Relaxed crystal structures

Mn3PtO8 (R-3m), relaxed in r2SCAN+U+rVV10:
{"group": "R-3m", "cell": {"a": 5.857, "c": 13.121}, "sites": [["Mn", "9d", 0.5, 0, 0.5], ["Pt", "3b", 0, 0, 0.5], ["O", "6c", 0, 0, 0.2385], ["O", "18h", 0.1597, 0.8403, 0.0939]]}

NiTc3O8 (R-3m), relaxed in r2SCAN+U+rVV10:
{"group": "R-3m", "cell": {"a": 6.118, "c": 12.817}, "sites": [["Tc", "9d", 0.5, 0, 0.5], ["Ni", "3b", 0, 0, 0.5], ["O", "6c", 0, 0, 0.2436], ["O", "18h", 0.1585, 0.8415, 0.0938]]}

NiCo3O8 (R-3m), relaxed in r2SCAN+U+rVV10:
{"group": "R-3m", "cell": {"a": 5.595, "c": 13.104}, "sites": [["Ni", "3a", 0, 0, 0], ["Co", "9e", 0.5, 0, 0], ["O", "6c", 0, 0, 0.2627], ["O", "18h", 0.1657, 0.8343, 0.0712]]}

NiMn3O8 (R-3m), relaxed in r2SCAN+U+rVV10:
{"group": "R-3m", "cell": {"a": 5.685, "c": 13.224}, "sites": [["Mn", "9d", 0.5, 0, 0.5], ["Ni", "3b", 0, 0, 0.5], ["O", "6c", 0, 0, 0.2382], ["O", "18h", 0.1688, 0.8312, 0.0951]]}

PdSn3O8 (R-3m), relaxed in r2SCAN+U+rVV10:
{"group": "R-3m", "cell": {"a": 6.351, "c": 12.535}, "sites": [["Sn", "9d", 0.5, 0, 0.5], ["Pd", "3b", 0, 0, 0.5], ["O", "6c", 0, 0, 0.2421], ["O", "18h", 0.1717, 0.8283, 0.089]]}
